Relaxed structures from a DFT study of TiN (Fm-3m); in shear on (001) along [110]

They can include metastable forms, forms that only their symmetry keeps from distorting, and reference structures, such as a clean host or a free molecule. Many lattices were held, and may come from another functional.

The crystal (TiN), relaxed in r2SCAN with its shear strain held at 1.4% and its other strains free:
{"group": "C2/m", "cell": {"a": 5.148, "b": 2.992, "c": 2.992, "beta": 124.72}, "sites": [["N", "2d", 0, 0.5, 0.5], ["Ti", "2a", 0, 0, 0]]}

The crystal (TiN), relaxed in r2SCAN with its shear strain held at 3.5% and its other strains free:
{"group": "C2/m", "cell": {"a": 5.098, "b": 2.993, "c": 2.99, "beta": 123.88}, "sites": [["N", "2d", 0, 0.5, 0.5], ["Ti", "2a", 0, 0, 0]]}

The crystal (TiN), relaxed in r2SCAN with its shear strain held at 7% and its other strains free:
{"group": "C2/m", "cell": {"a": 5.018, "b": 2.996, "c": 2.984, "beta": 122.39}, "sites": [["N", "2d", 0, 0.5, 0.5], ["Ti", "2a", 0, 0, 0]]}

The crystal (TiN), relaxed in r2SCAN with its shear strain held at 10.5% and its other strains free:
{"group": "C2/m", "cell": {"a": 4.942, "b": 3.001, "c": 2.974, "beta": 120.79}, "sites": [["N", "2d", 0, 0.5, 0.5], ["Ti", "2a", 0, 0, 0]]}

The crystal (TiN), relaxed in r2SCAN with its shear strain held at 14% and its other strains free:
{"group": "C2/m", "cell": {"a": 4.873, "b": 3.006, "c": 2.961, "beta": 119.09}, "sites": [["N", "2d", 0, 0.5, 0.5], ["Ti", "2a", 0, 0, 0]]}

The crystal (TiN), relaxed in r2SCAN with its shear strain held at 17.5% and its other strains free:
{"group": "C2/m", "cell": {"a": 4.816, "b": 3.009, "c": 2.946, "beta": 117.25}, "sites": [["N", "2d", 0, 0.5, 0.5], ["Ti", "2a", 0, 0, 0]]}

The crystal (TiN), relaxed in r2SCAN with its shear strain held at 21% and its other strains free:
{"group": "C2/m", "cell": {"a": 4.773, "b": 3.011, "c": 2.928, "beta": 115.29}, "sites": [["N", "2d", 0, 0.5, 0.5], ["Ti", "2a", 0, 0, 0]]}

The crystal (TiN), relaxed in r2SCAN with its shear strain held at 24.5% and its other strains free:
{"group": "C2/m", "cell": {"a": 4.748, "b": 3.01, "c": 2.908, "beta": 113.22}, "sites": [["N", "2d", 0, 0.5, 0.5], ["Ti", "2a", 0, 0, 0]]}

The crystal (TiN), relaxed in r2SCAN with its shear strain held at 31.5% and its other strains free:
{"group": "C2/m", "cell": {"a": 4.764, "b": 2.996, "c": 2.876, "beta": 108.9}, "sites": [["N", "2d", 0, 0.5, 0.5], ["Ti", "2a", 0, 0, 0]]}

The crystal (TiN), relaxed in r2SCAN with its shear strain held at 28% and its other strains free:
{"group": "C2/m", "cell": {"a": 4.744, "b": 3.005, "c": 2.89, "beta": 111.07}, "sites": [["N", "2d", 0, 0.5, 0.5], ["Ti", "2a", 0, 0, 0]]}

The crystal (TiN), relaxed in PBEsol with its shear strain held at 1.4% and its other strains free:
{"group": "C2/m", "cell": {"a": 5.115, "b": 2.973, "c": 2.972, "beta": 124.72}, "sites": [["N", "2d", 0, 0.5, 0.5], ["Ti", "2a", 0, 0, 0]]}

The crystal (TiN), relaxed in PBEsol with its shear strain held at 3.5% and its other strains free:
{"group": "C2/m", "cell": {"a": 5.065, "b": 2.974, "c": 2.971, "beta": 123.88}, "sites": [["N", "2d", 0, 0.5, 0.5], ["Ti", "2a", 0, 0, 0]]}

The crystal (TiN), relaxed in PBEsol with its shear strain held at 7% and its other strains free:
{"group": "C2/m", "cell": {"a": 4.984, "b": 2.977, "c": 2.965, "beta": 122.4}, "sites": [["N", "2d", 0, 0.5, 0.5], ["Ti", "2a", 0, 0, 0]]}

The crystal (TiN), relaxed in PBEsol with its shear strain held at 10.5% and its other strains free:
{"group": "C2/m", "cell": {"a": 4.908, "b": 2.982, "c": 2.956, "beta": 120.82}, "sites": [["N", "2d", 0, 0.5, 0.5], ["Ti", "2a", 0, 0, 0]]}

The crystal (TiN), relaxed in PBEsol with its shear strain held at 14% and its other strains free:
{"group": "C2/m", "cell": {"a": 4.838, "b": 2.988, "c": 2.944, "beta": 119.14}, "sites": [["N", "2d", 0, 0.5, 0.5], ["Ti", "2a", 0, 0, 0]]}

The crystal (TiN), relaxed in PBEsol with its shear strain held at 17.5% and its other strains free:
{"group": "C2/m", "cell": {"a": 4.778, "b": 2.992, "c": 2.93, "beta": 117.34}, "sites": [["N", "2d", 0, 0.5, 0.5], ["Ti", "2a", 0, 0, 0]]}

The crystal (TiN), relaxed in PBEsol with its shear strain held at 21% and its other strains free:
{"group": "C2/m", "cell": {"a": 4.727, "b": 2.996, "c": 2.913, "beta": 115.43}, "sites": [["N", "2d", 0, 0.5, 0.5], ["Ti", "2a", 0, 0, 0]]}

The crystal (TiN), relaxed in PBEsol with its shear strain held at 24.5% and its other strains free:
{"group": "C2/m", "cell": {"a": 4.694, "b": 2.999, "c": 2.894, "beta": 113.4}, "sites": [["N", "2d", 0, 0.5, 0.5], ["Ti", "2a", 0, 0, 0]]}

The crystal (TiN), relaxed in PBEsol with its shear strain held at 31.5% and its other strains free:
{"group": "C2/m", "cell": {"a": 4.681, "b": 2.994, "c": 2.86, "beta": 109.15}, "sites": [["N", "2d", 0, 0.5, 0.5], ["Ti", "2a", 0, 0, 0]]}

The crystal (TiN), relaxed in PBEsol with its shear strain held at 35% and its other strains free:
{"group": "C2/m", "cell": {"a": 4.707, "b": 2.985, "c": 2.849, "beta": 107.02}, "sites": [["N", "2d", 0, 0.5, 0.5], ["Ti", "2a", 0, 0, 0]]}

The crystal (TiN), relaxed in PBEsol with its shear strain held at 28% and its other strains free:
{"group": "C2/m", "cell": {"a": 4.679, "b": 2.998, "c": 2.876, "beta": 111.29}, "sites": [["N", "2d", 0, 0.5, 0.5], ["Ti", "2a", 0, 0, 0]]}

The crystal (TiN), relaxed in RPBE with its shear strain held at 1.4% and its other strains free:
{"group": "C2/m", "cell": {"a": 5.198, "b": 3.021, "c": 3.021, "beta": 124.72}, "sites": [["N", "2d", 0, 0.5, 0.5], ["Ti", "2a", 0, 0, 0]]}

The crystal (TiN), relaxed in RPBE with its shear strain held at 3.5% and its other strains free:
{"group": "C2/m", "cell": {"a": 5.148, "b": 3.022, "c": 3.019, "beta": 123.88}, "sites": [["N", "2d", 0, 0.5, 0.5], ["Ti", "2a", 0, 0, 0]]}

The crystal (TiN), relaxed in RPBE with its shear strain held at 7% and its other strains free:
{"group": "C2/m", "cell": {"a": 5.067, "b": 3.025, "c": 3.013, "beta": 122.39}, "sites": [["N", "2d", 0, 0.5, 0.5], ["Ti", "2a", 0, 0, 0]]}

The crystal (TiN), relaxed in RPBE with its shear strain held at 10.5% and its other strains free:
{"group": "C2/m", "cell": {"a": 4.992, "b": 3.029, "c": 3.004, "beta": 120.79}, "sites": [["N", "2d", 0, 0.5, 0.5], ["Ti", "2a", 0, 0, 0]]}

The crystal (TiN), relaxed in RPBE with its shear strain held at 14% and its other strains free:
{"group": "C2/m", "cell": {"a": 4.924, "b": 3.034, "c": 2.991, "beta": 119.07}, "sites": [["N", "2d", 0, 0.5, 0.5], ["Ti", "2a", 0, 0, 0]]}

The crystal (TiN), relaxed in RPBE with its shear strain held at 17.5% and its other strains free:
{"group": "C2/m", "cell": {"a": 4.869, "b": 3.036, "c": 2.976, "beta": 117.23}, "sites": [["N", "2d", 0, 0.5, 0.5], ["Ti", "2a", 0, 0, 0]]}

The crystal (TiN), relaxed in RPBE with its shear strain held at 21% and its other strains free:
{"group": "C2/m", "cell": {"a": 4.83, "b": 3.036, "c": 2.957, "beta": 115.25}, "sites": [["N", "2d", 0, 0.5, 0.5], ["Ti", "2a", 0, 0, 0]]}

The crystal (TiN), relaxed in RPBE with its shear strain held at 24.5% and its other strains free:
{"group": "C2/m", "cell": {"a": 4.81, "b": 3.034, "c": 2.939, "beta": 113.16}, "sites": [["N", "2d", 0, 0.5, 0.5], ["Ti", "2a", 0, 0, 0]]}

The crystal (TiN), relaxed in RPBE with its shear strain held at 31.5% and its other strains free:
{"group": "C2/m", "cell": {"a": 4.854, "b": 3.012, "c": 2.909, "beta": 108.79}, "sites": [["N", "2d", 0, 0.5, 0.5], ["Ti", "2a", 0, 0, 0]]}

The crystal (TiN), relaxed in RPBE with its shear strain held at 29.75% and its other strains free:
{"group": "C2/m", "cell": {"a": 4.829, "b": 3.021, "c": 2.913, "beta": 109.88}, "sites": [["N", "2d", 0, 0.5, 0.5], ["Ti", "2a", 0, 0, 0]]}

The crystal (TiN), relaxed in RPBE with its shear strain held at 28% and its other strains free:
{"group": "C2/m", "cell": {"a": 4.816, "b": 3.026, "c": 2.921, "beta": 110.99}, "sites": [["N", "2d", 0, 0.5, 0.5], ["Ti", "2a", 0, 0, 0]]}
